Relaxed point defects in Ag2HgSnSe2S2 (C2)

Each is one defect in a periodic cell, named by the atoms that it adds and removes. Nearby atoms may have rearranged, and its site needn't be the most stable one. Unless it was free, the lattice is the bulk crystal's, which may come from another functional.

One S vacancy (Ag12Hg6S11Se12Sn6, charge +2), loosely relaxed in r2SCAN+rVV10:
47
Lattice="4.1408 -8.7152 5.3043 4.1408 8.7152 5.3043 -5.0971 0 10.5819" pbc="T T T"
Ag 1.614 -3.089 3.811
Se -0.38 -1.401 4.433
Ag 1.953 3.278 4.412
Hg 4.111 0.286 5.328
Hg 4.052 6.008 5.421
Se 1.862 -4.33 6.122
Se 1.936 1.48 6.203
Ag -0.054 -0.308 6.755
S 4.745 -1.49 7.181
S -1.915 1.357 7.201
S 4.801 4.295 7.231
Sn 2.827 -8.549 7.902
Sn 2.852 -2.778 7.933
Sn 2.912 3.023 8.041
S 0.972 -1.466 8.697
S 1.035 4.417 8.717
Ag -0.874 2.861 8.837
Ag -1.036 -2.924 9.115
Ag 5.682 -0.361 9.172
Se 3.648 -4.488 9.68
Se -3.062 -1.34 9.901
Se 3.852 1.519 9.872
Hg 1.446 -5.687 10.638
Hg 1.66 0.236 10.575
Hg 1.631 6.082 10.722
Se -0.494 1.669 11.223
Se -0.62 -4.251 11.359
Se 5.99 -1.493 11.467
Ag -1.892 -0.359 11.949
Ag 4.112 -3.374 11.995
Ag 4.087 2.631 12.241
S 2.322 -1.57 12.429
S 2.307 4.369 12.547
Sn 0.378 -2.769 13.198
Sn 0.365 3.076 13.211
Sn 0.279 -8.558 13.282
S -1.476 4.54 13.816
S -1.54 -1.521 14.034
S 4.99 1.299 14.066
Ag 3.025 -0.195 14.336
Se 1.169 -4.377 15.04
Se 1.171 1.559 15.11
Hg -1.217 -5.287 15.457
Se 3.583 -1.327 16.645
Ag 1.552 -3.014 17.223
Ag 1.642 2.707 17.455
S 2.446 1.332 19.35

One S vacancy (Ag12Hg6S11Se12Sn6, charge -2), loosely relaxed in r2SCAN+rVV10:
47
Lattice="4.1408 -8.7152 5.3043 4.1408 8.7152 5.3043 -5.0971 0 10.5819" pbc="T T T"
Sn -0.826 0.121 2.653
Ag 1.324 2.542 3.435
Ag 1.662 -3.09 3.86
Se -0.437 -1.577 4.647
Hg 4.051 6.01 5.239
Se 1.972 1.569 5.924
Se 2.277 -4.446 6.02
Ag 0.036 -0.147 6.791
S -1.923 1.417 7.226
S 4.821 4.335 7.203
S 4.702 -1.422 7.284
Sn 2.821 -2.849 7.88
Sn 2.884 3.05 7.852
S 0.947 4.295 8.619
S 0.935 -1.538 8.667
Ag -1.065 2.818 9.104
Ag -1.164 -2.946 9.153
Ag 5.838 -0.152 9.166
Se 3.734 -4.355 9.771
Se 3.76 1.584 9.764
Se -3.019 -1.187 10.007
Hg 1.508 -5.723 10.46
Hg 1.557 0.315 10.472
Hg 1.509 5.96 10.636
Se -0.542 -4.301 11.335
Se -0.631 1.516 11.369
Se 6.133 -1.393 11.469
Ag 4.07 -3.082 12.068
Ag 4.295 2.785 12.138
Ag -3.166 0.442 12.208
S 2.233 -1.375 12.39
S 2.244 4.259 12.586
Sn 0.296 -2.648 13.13
Sn 0.282 -8.545 13.284
Sn 0.319 2.973 13.272
S -1.717 -1.345 13.689
S 5.259 1.28 13.91
S -1.611 4.254 13.985
Ag 3.325 -0.255 14.342
Se 1.272 -4.003 15.008
Se 1.201 1.428 15.122
Hg -1.021 0.072 15.784
Hg -0.177 -5.911 16.62
Se 3.525 -1.394 16.746
Ag 1.608 2.652 17.446
Ag 1.491 -3.071 17.477
S 2.622 1.511 19.403

One S vacancy (Ag12Hg6S11Se12Sn6, charge +1, atomic moments summing to 0.7 μB), loosely relaxed in r2SCAN+rVV10:
47
Lattice="4.1408 -8.7152 5.3043 4.1408 8.7152 5.3043 -5.0971 0 10.5819" pbc="T T T"
Ag 1.577 -3.109 3.809
Se -0.355 -1.348 4.395
Ag 1.942 3.257 4.407
Hg 4.081 0.288 5.326
Hg 3.996 6.063 5.447
Se 1.853 -4.349 6.133
Se 1.908 1.467 6.214
Ag -0.105 -0.347 6.764
S 4.729 -1.493 7.193
S -1.93 1.368 7.207
S 4.802 4.282 7.206
Sn 3.04 -8.344 7.805
Sn 2.844 -2.796 7.941
Sn 2.903 3.03 8.029
S 0.972 -1.468 8.706
S 1.047 4.432 8.716
Ag -0.857 2.864 8.823
Ag -1.045 -2.921 9.119
Ag 5.687 -0.393 9.196
Se 3.633 -4.492 9.698
Se -3.065 -1.34 9.92
Se 3.846 1.514 9.853
Hg 1.39 -5.751 10.547
Hg 1.649 0.248 10.59
Hg 1.696 6.159 10.689
Se -0.494 1.701 11.242
Se -0.621 -4.27 11.361
Se 6.003 -1.415 11.532
Ag 4.119 -3.351 11.99
Ag -1.893 -0.325 11.96
Ag 4.049 2.594 12.239
S 2.303 -1.568 12.427
S 2.299 4.373 12.544
Sn 0.368 -2.776 13.196
Sn 0.38 3.081 13.243
Sn 0.28 -8.566 13.293
S -1.47 4.533 13.848
S -1.558 -1.539 14.028
S 5.041 1.26 14.024
Ag 3.1 -0.266 14.348
Se 1.165 -4.378 15.046
Se 1.172 1.493 15.094
Hg -1.224 -5.287 15.463
Se 3.593 -1.364 16.692
Ag 1.53 -3.032 17.25
Ag 1.632 2.673 17.428
S 2.443 1.329 19.349

One S vacancy (Ag12Hg6S11Se12Sn6, charge -1, atomic moments summing to 0.7 μB), loosely relaxed in r2SCAN+rVV10:
47
Lattice="4.1408 -8.7152 5.3043 4.1408 8.7152 5.3043 -5.0971 0 10.5819" pbc="T T T"
Sn -0.798 0.196 2.657
Ag 1.268 2.535 3.358
Ag 1.682 -3.108 3.811
Se -0.364 -1.528 4.6
Hg 4.041 5.944 5.256
Se 1.957 1.58 5.901
Se 2.248 -4.423 6.015
Ag 0.068 -0.153 6.794
S 4.797 4.289 7.217
S 4.72 -1.4 7.28
S -1.892 1.405 7.253
Sn 2.849 -2.829 7.889
Sn 2.855 3.005 7.871
S 0.966 4.34 8.619
S 0.922 -1.573 8.664
Ag -0.996 2.845 9.088
Ag -1.167 -2.994 9.155
Ag 5.817 -0.112 9.165
Se 3.778 -4.333 9.773
Se 3.686 1.534 9.805
Se -3.035 -1.235 10.01
Hg 1.568 -5.695 10.523
Hg 1.515 0.193 10.538
Hg 1.559 6.017 10.615
Se -0.533 -4.328 11.351
Se -0.66 1.519 11.365
Se 6.206 -1.31 11.488
Ag 4.144 -3.039 12.046
Ag -3.138 0.48 12.134
Ag 4.259 2.786 12.136
S 2.22 -1.457 12.481
S 2.206 4.278 12.559
Sn 0.264 -2.73 13.209
Sn 0.307 -8.553 13.303
Sn 0.287 2.981 13.269
S -1.707 -1.353 13.695
S 5.327 1.34 13.913
S -1.684 4.222 13.963
Ag 3.355 -0.168 14.297
Se 1.194 -4.145 15.109
Se 1.203 1.444 15.111
Hg -1.022 0.097 15.784
Hg -0.428 -5.973 16.529
Se 3.57 -1.339 16.707
Ag 1.608 2.65 17.443
Ag 1.559 -2.986 17.46
S 2.634 1.515 19.403

One Se vacancy (Ag12Hg6S12Se11Sn6, charge +2), loosely relaxed in r2SCAN+rVV10:
47
Lattice="4.1408 -8.7152 5.3043 4.1408 8.7152 5.3043 -5.0971 0 10.5819" pbc="T T T"
S 0.476 1.622 2.021
Ag 1.647 -2.872 3.455
Ag 1.878 2.543 3.782
Se -0.453 -1.458 4.45
Hg 4.141 0.258 5.37
Hg 4.177 5.908 5.439
Se 1.969 -4.108 5.838
Se 1.943 1.459 6.133
Ag -0.062 -0.295 6.713
S 4.839 -1.579 7.194
S 4.843 4.155 7.223
S -1.937 1.293 7.306
Sn 2.789 -2.682 7.774
Sn 2.811 -8.577 7.967
Sn 2.889 2.967 8.014
Sn -3.858 -0.013 8.063
S 1.025 -1.321 8.663
S 0.969 4.212 8.773
Ag -0.922 -2.812 8.886
Ag 5.75 -0.127 8.939
Ag -0.991 2.696 9.122
Se 3.789 1.457 9.869
Se -2.942 -1.386 9.985
Hg 1.57 0.376 10.72
Hg 1.525 5.96 10.684
Hg 0.928 -6.139 10.893
Se -0.63 -4.157 11.21
Se 6.206 -1.317 11.298
Se -0.631 1.522 11.447
Ag 4.304 2.922 12.004
S 2.239 -1.654 12.297
Ag -2.739 0.011 12.265
Ag 4.422 -2.679 12.627
S 2.254 4.308 12.557
Sn 0.323 -2.828 13.201
Sn 0.348 3.014 13.303
S -1.503 -1.403 13.94
S 5.008 1.457 13.904
S -1.566 4.337 14
Ag 3.187 -0.273 14.134
Se 1.216 -4.293 15.087
Se 1.252 1.395 15.097
Hg -0.983 -5.539 15.796
Se 3.58 -1.297 16.617
Ag 1.782 2.681 17.305
Ag 1.75 -3.065 17.37
S 2.579 1.42 19.28

One Se vacancy (Ag12Hg6S12Se11Sn6, charge -2), loosely relaxed in r2SCAN+rVV10:
47
Lattice="4.1408 -8.7152 5.3043 4.1408 8.7152 5.3043 -5.0971 0 10.5819" pbc="T T T"
S 0.493 1.535 1.934
Ag 1.641 -3.117 3.646
Ag 1.543 2.596 3.887
Se -0.372 -1.411 4.42
Hg 3.975 -5.47 5.202
Hg 4.111 0.099 5.348
Hg 4.08 6.001 5.305
Se 1.847 -4.215 6.014
Se 1.933 1.419 6.159
Ag -0.295 -0.216 6.779
S -2.065 1.477 7.114
S 4.775 4.234 7.13
S 4.667 -1.56 7.194
Sn 2.751 -8.551 7.979
Sn 2.872 2.992 7.954
Sn 2.891 -3.059 8.217
S 0.877 -1.514 8.515
S 1.008 4.272 8.813
Ag 5.619 -0.153 8.961
Ag -1.043 2.734 8.978
Ag -0.965 -3.116 9.234
Se -3.009 -1.4 9.813
Se 3.694 1.53 9.889
Hg 1.46 0.127 10.351
Hg 3.345 -4.995 10.712
Hg 1.66 6.051 10.725
Se -0.208 -4.479 11.294
Se 6.071 -1.34 11.323
Se -0.611 1.534 11.325
Ag -2.696 -0.051 12.08
Ag 4.197 2.702 12.241
Ag 4.192 -2.895 12.444
S 2.172 -1.442 12.454
S 2.196 4.295 12.603
Sn 0.28 -2.843 13.118
Sn 0.289 -8.581 13.215
Sn 0.264 2.99 13.248
S -1.595 -1.469 13.853
S -1.699 4.259 13.973
S 5.156 1.508 14.177
Ag 3.229 -0.1 14.268
Se 1.146 -4.258 15.103
Se 1.141 1.476 15.109
Se 3.558 -1.401 16.632
Ag 1.806 2.828 17.302
Ag 1.55 -3.042 17.435
S 2.497 1.4 19.267

One Se vacancy (Ag12Hg6S12Se11Sn6, charge -1, atomic moments summing to 0.7 μB), loosely relaxed in r2SCAN+rVV10:
47
Lattice="4.1408 -8.7152 5.3043 4.1408 8.7152 5.3043 -5.0971 0 10.5819" pbc="T T T"
S 0.489 1.514 1.967
Ag 1.608 -3.075 3.638
Ag 1.463 2.653 3.922
Se -0.406 -1.43 4.455
Hg 4.025 -5.512 5.226
Hg 4.093 0.101 5.348
Hg 4.108 6.003 5.3
Se 1.88 -4.233 6.016
Se 1.923 1.435 6.149
Ag -0.229 -0.213 6.798
S -2.011 1.486 7.085
S 4.806 4.229 7.133
S 4.692 -1.58 7.25
Sn 2.9 2.986 7.947
Sn 2.837 -2.98 8.113
S 0.902 -1.494 8.581
S 0.991 4.248 8.74
Ag 5.668 -0.154 8.997
Ag -1.049 2.715 8.989
Ag -0.966 -3.105 9.233
Se -2.988 -1.38 9.804
Se 3.729 1.538 9.888
Hg 1.503 0.182 10.44
Hg 3.026 -4.888 10.494
Hg 1.615 5.999 10.702
Se -0.174 -4.475 11.284
Se 6.078 -1.376 11.338
Se -0.614 1.526 11.337
Ag -2.698 -0.061 12.09
Ag 4.189 2.713 12.254
Ag 4.152 -2.974 12.365
S 2.192 -1.469 12.455
S 2.184 4.292 12.609
Sn 0.286 -2.847 13.139
Sn 0.32 -8.563 13.199
Sn 6.881 0.138 13.291
Sn 0.255 2.98 13.266
S -1.59 -1.475 13.871
S -1.705 4.244 14.002
S 5.155 1.507 14.176
Ag 3.229 -0.104 14.268
Se 1.16 -4.258 15.118
Se 1.142 1.455 15.131
Se 3.558 -1.382 16.634
Ag 1.842 2.824 17.295
Ag 1.601 -3.049 17.444
S 2.52 1.406 19.259

One Ag vacancy (Ag11Hg6S12Se12Sn6, charge -1), relaxed in r2SCAN+rVV10:
47
Lattice="4.1408 -8.7152 5.3043 4.1408 8.7152 5.3043 -5.0971 0 10.5819" pbc="T T T"
S 0.745 1.274 1.847
Ag 1.716 -3.023 3.741
Ag 1.615 2.67 3.681
Se -0.38 -1.39 4.494
Hg 4.168 -5.663 5.418
Se 1.994 1.517 6.046
Se 1.987 -4.273 6.057
Ag -0.006 -0.201 6.821
S 4.749 -1.454 7.195
S -1.892 1.445 7.215
S 4.757 4.368 7.227
Sn 2.91 -8.569 7.911
Sn 2.857 -2.761 7.942
Sn 2.877 3.025 7.923
S 0.935 -1.514 8.709
S 0.941 4.269 8.69
Ag -1.183 -2.938 9.133
Ag 5.777 -0.201 9.099
Ag -0.887 2.59 9.219
Se 3.799 -4.297 9.768
Se 3.714 1.483 9.809
Se -2.888 -1.1 10.004
Hg 1.626 -5.562 10.59
Hg 1.484 0.298 10.6
Hg 1.595 6.04 10.568
Se -0.538 -4.279 11.351
Se 6.136 -1.423 11.4
Se -0.7 1.4 11.526
Ag 4.121 -3.132 12.112
Ag 4.125 2.716 12.102
S 2.235 -1.503 12.489
S 2.22 4.337 12.526
Sn 0.303 3.027 13.222
Sn 0.349 -8.584 13.258
Sn 0.31 -2.763 13.263
S -1.606 -1.392 13.726
S 5.129 1.418 13.981
S -1.567 4.354 14.01
Ag 3.191 -0.179 14.36
Se 1.207 -4.327 15.101
Se 1.204 1.538 15.115
Hg -1.001 0.142 15.709
Hg -0.839 6.135 15.838
Se 3.577 -1.388 16.697
Ag 1.539 -3.107 17.416
Ag 1.566 2.771 17.41
S 2.558 1.434 19.251

One Hg vacancy (Ag12Hg5S12Se12Sn6, charge -2), relaxed in r2SCAN+rVV10:
47
Lattice="4.1408 -8.7152 5.3043 4.1408 8.7152 5.3043 -5.0971 0 10.5819" pbc="T T T"
S 0.532 1.52 1.77
Ag 1.574 2.655 3.685
Ag 1.687 -3.176 3.878
Se -0.36 -1.428 4.479
Se 2.265 -4.418 6.055
Se 1.988 1.543 6.064
Ag -0.015 -0.211 6.785
S -1.911 1.401 7.201
S 4.803 4.338 7.222
S 4.768 -1.452 7.282
Sn 2.925 -8.548 7.937
Sn 2.831 -2.818 7.879
Sn 2.893 3.041 7.949
S 0.968 -1.471 8.694
S 0.96 4.292 8.701
Ag -0.946 -3.1 9.054
Ag 5.882 -0.111 9.059
Ag -1.136 2.891 9.092
Se 3.759 -4.267 9.814
Se -2.919 -1.366 9.79
Se 3.779 1.541 9.834
Hg 1.595 -5.582 10.584
Hg 1.59 0.274 10.587
Hg 1.591 6.063 10.586
Se -0.564 -4.273 11.375
Se 6.112 -1.381 11.405
Se -0.592 1.538 11.354
Ag 4.115 -3.103 12.141
Ag -2.704 -0.11 12.146
Ag 4.314 2.881 12.1
S 2.215 -1.464 12.5
S 2.23 4.297 12.485
Sn 0.302 3.041 13.234
Sn 0.264 -8.543 13.252
Sn 0.361 -2.821 13.307
S -1.581 -1.462 13.907
S 5.098 1.393 13.989
S -1.611 4.335 13.962
Ag 3.195 -0.213 14.417
Se 0.919 -4.408 15.133
Se 1.201 1.548 15.126
Hg -0.956 0.157 15.877
Hg -0.953 6.072 15.876
Se 3.553 -1.434 16.717
Ag 1.488 -3.171 17.316
Ag 1.615 2.652 17.506
S 2.65 1.518 19.424

One Hg vacancy (Ag12Hg5S12Se12Sn6, charge -1, atomic moments summing to 0.8 μB), loosely relaxed in r2SCAN+rVV10:
47
Lattice="4.1408 -8.7152 5.3043 4.1408 8.7152 5.3043 -5.0971 0 10.5819" pbc="T T T"
S 0.48 1.563 1.724
Ag 1.534 2.683 3.645
Ag 1.658 -3.13 3.881
Se -0.37 -1.395 4.483
Hg 4.136 0.098 5.299
Se 2.357 -4.452 5.979
Se 1.995 1.544 6.025
Ag -0.009 -0.158 6.808
S 4.776 -1.473 7.318
S -1.915 1.408 7.275
S 4.801 4.314 7.26
Sn 2.903 -8.583 7.875
Sn 2.859 -2.9 7.876
Sn 2.875 3.009 7.944
S 0.991 -1.526 8.63
S 0.967 4.309 8.681
Ag 5.899 0.039 8.944
Ag -0.984 -3.038 9.07
Ag -1.188 3.001 9.127
Se 3.742 -4.315 9.847
Se 3.739 1.52 9.85
Se -2.928 -1.357 9.898
Hg 1.593 -5.676 10.587
Hg 1.592 0.133 10.59
Hg 1.596 6.041 10.596
Se -0.556 -4.323 11.342
Se 6.116 -1.361 11.284
Se -0.55 1.523 11.334
Ag 4.165 -3.038 12.124
Ag 4.372 2.988 12.058
Ag -2.706 0.036 12.238
S 2.225 4.309 12.509
S 2.191 -1.524 12.56
Sn 0.317 3.009 13.242
Sn 0.282 -8.574 13.317
Sn 0.328 -2.905 13.313
S -1.59 -1.477 13.868
S 5.099 1.397 13.914
S -1.608 4.316 13.926
Ag 3.182 -0.163 14.388
Se 0.814 -4.459 15.213
Se 1.185 1.546 15.169
Hg -0.952 5.971 15.883
Se 3.564 -1.393 16.71
Ag 1.529 -3.124 17.306
Ag 1.658 2.677 17.555
S 2.708 1.57 19.485

One Sn vacancy (Ag12Hg6S12Se12Sn5, charge -4), loosely relaxed in r2SCAN+rVV10:
47
Lattice="4.1408 -8.7152 5.3043 4.1408 8.7152 5.3043 -5.0971 0 10.5819" pbc="T T T"
S 0.524 1.28 2.121
Ag 1.668 2.724 3.686
Ag 1.274 -2.926 3.903
Se -0.464 -1.047 4.258
Hg 4.038 0.221 5.248
Hg 3.904 6.244 5.378
Hg 4.258 -5.856 5.658
Se 2.039 -4.294 6.039
Se 1.918 1.537 6.096
Ag -0.075 -0.374 6.69
S 4.753 -1.459 7.226
S -1.923 1.404 7.189
S 4.785 4.334 7.218
Sn 2.872 -2.82 7.945
Sn 2.873 3.046 7.947
S 0.987 -1.463 8.67
S 0.957 4.329 8.68
Ag -0.955 -3.068 9.073
Ag -0.962 2.724 9.064
Ag 5.794 -0.394 9.226
Se -2.952 -1.391 9.813
Se 3.823 1.542 9.803
Se 3.695 -4.296 9.85
Hg 1.46 -5.837 10.227
Hg 1.826 6.235 10.507
Hg 1.701 0.218 10.641
Se -0.521 -4.308 11.365
Se -0.521 1.479 11.38
Se 6.199 -1.059 11.656
Ag 4.454 -2.942 11.991
Ag -2.66 -0.122 12.154
Ag 4.069 2.727 12.215
S 2.27 -1.545 12.529
S 2.175 4.378 12.463
Sn 0.319 -8.601 13.238
Sn 0.322 -2.796 13.243
Sn 0.321 3.048 13.24
S 5.214 1.278 13.775
S -1.627 -1.542 13.95
S -1.535 4.376 14.021
Ag 3.293 -0.117 14.32
Se 1.153 -4.313 15.121
Se 1.164 1.486 15.105
Se 3.59 -1.392 16.665
Ag 1.593 -3.073 17.408
Ag 1.6 2.718 17.426
S 2.55 1.386 19.296

One Sn vacancy (Ag12Hg6S12Se12Sn5, charge -3, atomic moments summing to 0.7 μB), relaxed in r2SCAN+rVV10:
47
Lattice="4.1408 -8.7152 5.3043 4.1408 8.7152 5.3043 -5.0971 0 10.5819" pbc="T T T"
S 0.493 1.283 2.123
Ag 1.648 2.729 3.685
Ag 1.29 -2.915 3.9
Se -0.499 -1.066 4.235
Hg 4.062 0.208 5.25
Hg 3.924 6.225 5.358
Hg 4.24 -5.859 5.624
Se 2.024 -4.283 6.039
Se 1.93 1.529 6.078
Ag -0.071 -0.377 6.657
S 4.766 -1.457 7.243
S -1.912 1.386 7.194
S 4.779 4.35 7.231
Sn 2.87 -2.806 7.945
Sn 2.873 3.031 7.944
S 0.973 -1.461 8.655
S 0.966 4.349 8.658
Ag -0.95 2.746 9.042
Ag -0.963 -3.065 9.091
Ag 5.786 -0.402 9.266
Se 3.709 -4.292 9.846
Se -2.951 -1.383 9.829
Se 3.814 1.535 9.816
Hg 1.481 -5.844 10.264
Hg 1.807 6.213 10.533
Hg 1.679 0.207 10.636
Se -0.511 -4.332 11.361
Se -0.529 1.497 11.367
Se 6.242 -1.064 11.69
Ag 4.442 -2.923 11.981
Ag -2.662 -0.081 12.159
Ag 4.096 2.731 12.206
S 2.263 -1.541 12.535
S 2.193 4.368 12.475
Sn 0.318 -8.611 13.239
Sn 0.321 -2.808 13.241
Sn 0.323 3.047 13.24
S 5.223 1.279 13.783
S -1.624 -1.535 13.936
S -1.544 4.37 14.011
Ag 3.287 -0.096 14.32
Se 1.144 -4.331 15.122
Se 1.178 1.5 15.115
Se 3.591 -1.394 16.657
Ag 1.594 -3.076 17.394
Ag 1.589 2.735 17.447
S 2.533 1.365 19.294

One interstitial S atom (Ag12Hg6S13Se12Sn6, charge -2), relaxed in r2SCAN+rVV10:
49
Lattice="4.1408 -8.7152 5.3043 4.1408 8.7152 5.3043 -5.0971 0 10.5819" pbc="T T T"
S 0.723 1.44 1.973
Sn -1.107 0 2.572
Ag 1.77 -3.341 3.761
Ag 1.556 2.51 4.035
Se 0.002 -1.388 4.452
Se 1.982 -4.409 6.166
Se 1.961 1.245 6.214
Ag -0.261 -0.341 6.894
S 4.499 -1.386 7.114
S 4.913 4.09 7.172
S -1.998 1.398 7.312
Sn 2.947 2.879 7.92
Sn 2.731 -2.754 7.977
S 1.19 4.276 8.689
S 0.789 -1.567 8.791
Ag -0.998 3.033 8.935
Ag 5.812 -0.321 9.027
Ag -0.999 -3.345 9.223
Se -3.008 -1.506 9.698
Se 3.682 -4.326 9.794
Se 3.826 1.36 9.821
Hg 1.557 -5.667 10.584
Hg 1.522 0.338 10.56
Hg 2.154 6.074 10.73
Se -0.63 1.612 11.193
Se 6.205 -1.54 11.388
Se -0.649 -4.521 11.521
S -0.062 5.693 11.612
Ag -2.531 -0.192 11.918
Ag 4.151 -3.267 12.178
Ag 4.395 2.223 12.26
S 2.236 -1.57 12.363
S 2.726 4.044 12.489
Sn 0.285 3.536 12.729
Sn 0.34 -2.824 13.184
Sn 0.124 -8.504 13.336
S -1.583 -1.522 13.829
Ag 2.806 0.171 14.041
S -1.863 4.214 13.954
S 5.248 1.024 14.22
Se 1.011 1.967 14.756
Se 1.321 -3.966 15.24
Hg -0.908 0.428 15.52
Hg -0.939 5.731 15.784
Hg -0.732 -5.291 16.028
Se 2.639 -0.162 16.746
Ag 1.533 2.225 17.532
Ag 1.581 -2.586 17.813
S 2.573 1.498 19.819

One interstitial S atom (Ag12Hg6S13Se12Sn6, charge -1, atomic moments summing to 0.8 μB), loosely relaxed in r2SCAN+rVV10:
49
Lattice="4.1408 -8.7152 5.3043 4.1408 8.7152 5.3043 -5.0971 0 10.5819" pbc="T T T"
S 0.683 1.452 1.884
Sn -1.165 0.067 2.582
Ag 1.752 -3.354 3.739
Ag 1.55 2.492 3.952
Se -0.016 -1.341 4.414
Se 1.952 -4.388 6.161
Se 1.92 1.309 6.211
Ag -0.23 -0.362 6.896
S 4.544 -1.422 7.173
S 4.936 4.06 7.161
S -2 1.361 7.282
Sn 2.942 2.903 7.92
Sn 2.738 -2.774 7.995
S 1.162 4.278 8.722
S 0.824 -1.542 8.801
Ag -0.986 2.915 8.977
Ag 5.834 -0.331 9.061
Ag -0.992 -3.297 9.201
Se 3.705 -4.348 9.804
Se -2.986 -1.468 9.758
Se 3.808 1.367 9.792
Hg 1.558 -5.605 10.625
Hg 1.514 0.37 10.56
Hg 2.208 5.986 10.694
Se -0.618 1.661 11.299
Se 6.172 -1.504 11.417
Se -0.647 -4.483 11.503
S -0.013 5.822 11.733
Ag -2.512 -0.179 11.997
Ag 4.154 -3.269 12.183
Ag 4.373 2.238 12.193
S 2.223 -1.585 12.329
S 2.691 4.048 12.514
Sn 0.267 3.587 12.826
Sn 0.331 -2.812 13.184
Sn 0.154 -8.527 13.364
S -1.594 -1.535 13.883
Ag 2.899 0.087 13.988
S -1.85 4.26 14.008
S 5.214 1.126 14.207
Se 0.998 1.842 14.767
Se 1.303 -4.044 15.203
Hg -0.972 0.368 15.645
Hg -0.934 5.81 15.888
Hg -0.815 -5.297 15.975
Se 2.685 -0.261 16.729
Ag 1.594 2.123 17.339
Ag 1.64 -2.656 17.688
S 2.521 1.561 19.642

One interstitial Se atom (Ag12Hg6S12Se13Sn6, charge -2), loosely relaxed in r2SCAN+rVV10:
49
Lattice="4.1408 -8.7152 5.3043 4.1408 8.7152 5.3043 -5.0971 0 10.5819" pbc="T T T"
S 0.74 1.462 1.973
Sn -1.095 0.015 2.525
Ag 1.812 -3.347 3.796
Ag 1.43 2.441 4.118
Se 0.003 -1.399 4.388
Se 2.036 -4.452 6.165
Se 2.025 1.207 6.271
Ag -0.217 -0.412 6.847
S 4.508 -1.405 7.108
S 4.91 4.118 7.202
S -1.988 1.301 7.273
Sn 2.752 -2.793 7.982
Sn 2.965 2.895 7.967
S 1.154 4.248 8.711
S 0.803 -1.606 8.774
Ag -1.052 2.97 8.881
Ag 5.826 -0.323 8.982
Ag -1.16 -3.278 9.136
Se -3.016 -1.46 9.797
Se 3.853 1.361 9.835
Se 3.665 -4.323 9.853
Hg 1.532 0.318 10.486
Hg 1.557 -5.689 10.648
Hg 2.101 6.127 10.655
Se -0.604 1.611 11.161
Se 6.208 -1.532 11.363
Se -0.642 -4.452 11.459
Se -0.184 5.874 11.738
Ag -2.466 -0.146 12.004
Ag 4.169 -3.207 12.216
S 2.241 -1.529 12.346
Ag 4.377 2.255 12.299
S 2.744 4.098 12.373
Sn 0.317 3.525 12.701
Sn 0.348 -2.792 13.156
S -1.548 -1.497 13.898
Ag 2.887 0.144 14.045
S -1.85 4.064 14.054
S 5.286 1.042 14.208
Se 1.109 2.039 14.718
Se 1.353 -3.968 15.184
Hg -0.883 0.597 15.456
Hg -0.934 5.715 15.747
Hg -0.686 -5.326 15.965
Se 2.575 -0.035 16.701
Ag 1.592 2.348 17.59
Ag 1.243 -2.94 18.013
Sn 4.252 0.119 18.583
S 2.616 1.445 19.819

One interstitial Se atom (Ag12Hg6S12Se13Sn6, charge -1, atomic moments summing to 0.7 μB), relaxed in r2SCAN+rVV10:
49
Lattice="4.1408 -8.7152 5.3043 4.1408 8.7152 5.3043 -5.0971 0 10.5819" pbc="T T T"
S 0.676 1.492 1.888
Sn -1.129 0.049 2.565
Ag 1.799 -3.418 3.76
Ag 1.54 2.522 3.96
Se 0.1 -1.341 4.355
Se 1.959 -4.436 6.177
Se 1.92 1.309 6.196
Ag -0.189 -0.414 6.834
S 4.464 -1.378 7.181
S -2.004 1.262 7.239
S 4.913 4.075 7.17
Sn 2.93 2.903 7.929
Sn 2.712 -2.792 8.006
S 1.126 4.248 8.722
S 0.772 -1.586 8.792
Ag -1.07 2.86 8.926
Ag 5.809 -0.284 9.051
Ag -1.192 -3.229 9.228
Se 3.706 -4.328 9.823
Se 3.798 1.391 9.829
Se -3.002 -1.394 9.916
Hg 1.495 0.331 10.496
Hg 2.345 5.926 10.59
Hg 1.588 -5.625 10.653
Se -0.59 1.683 11.269
Se 6.172 -1.496 11.398
Se -0.622 -4.474 11.492
Se 0.053 6.034 11.755
Ag -2.446 -0.063 12.144
Ag 4.173 -3.227 12.197
S 2.231 -1.557 12.32
Ag 4.341 2.214 12.278
S 2.7 4.072 12.51
Sn 0.269 3.583 12.844
Sn 0.369 -2.811 13.186
S -1.561 -1.566 13.914
Ag 2.969 0.022 14.04
S -1.852 4.28 14.014
S 5.254 1.082 14.247
Se 1.027 1.855 14.743
Se 1.33 -4.035 15.211
Hg -0.966 0.412 15.603
Hg -0.803 -5.332 15.898
Hg -0.933 5.812 15.882
Se 2.565 -0.243 16.69
Ag 1.566 2.187 17.34
Ag 1.469 -2.686 17.752
Sn 4.301 0.03 18.584
S 2.577 1.509 19.576

One interstitial Ag atom (Ag13Hg6S12Se12Sn6, charge +1), loosely relaxed in r2SCAN+rVV10:
49
Lattice="4.1408 -8.7152 5.3043 4.1408 8.7152 5.3043 -5.0971 0 10.5819" pbc="T T T"
S 0.69 1.372 2.146
Ag 1.721 -3.173 3.938
Ag 1.641 2.879 3.881
Se -0.336 -1.435 4.529
Hg 4.144 0.389 5.321
Hg 4.146 6.124 5.322
Ag 4.17 -3.548 5.394
Se 1.957 1.552 6.121
Se 1.887 -4.363 6.295
Ag -0.04 -0.195 6.797
S 4.671 -1.506 7.191
S -1.898 1.45 7.182
S 4.739 4.465 7.28
Sn 2.833 -8.624 8.042
Sn 2.881 3.082 7.966
Sn 2.744 -2.726 8.106
S 0.939 4.285 8.739
S 0.888 -1.355 8.773
Ag -0.969 -3.037 9.042
Ag 5.787 -0.264 9.018
Ag -0.778 2.489 9.114
Se -2.913 -1.326 9.826
Se 3.825 1.508 9.752
Se 3.772 -4.209 9.908
Hg 1.605 -5.505 10.631
Hg 1.597 0.401 10.615
Hg 1.635 6.008 10.602
Se -0.569 -4.222 11.348
Se 6.107 -1.322 11.399
Se -0.625 1.494 11.496
Ag 4.177 -3.036 12.22
Ag -2.597 -0.288 12.215
Ag 3.941 2.474 12.156
S 2.306 -1.363 12.456
S 2.253 4.298 12.511
Sn 0.447 -2.72 13.143
Sn 0.384 -8.634 13.167
Sn 0.312 3.085 13.268
S -1.482 -1.51 14.045
S -1.561 4.428 13.991
S 5.126 1.455 14.062
Ag 3.229 -0.154 14.403
Se 1.315 -4.334 14.965
Se 1.24 1.559 15.115
Hg -0.931 -6.319 15.866
Se 3.587 -1.438 16.655
Ag 1.561 -3.119 17.337
Ag 1.495 2.909 17.34
S 2.518 1.364 19.027
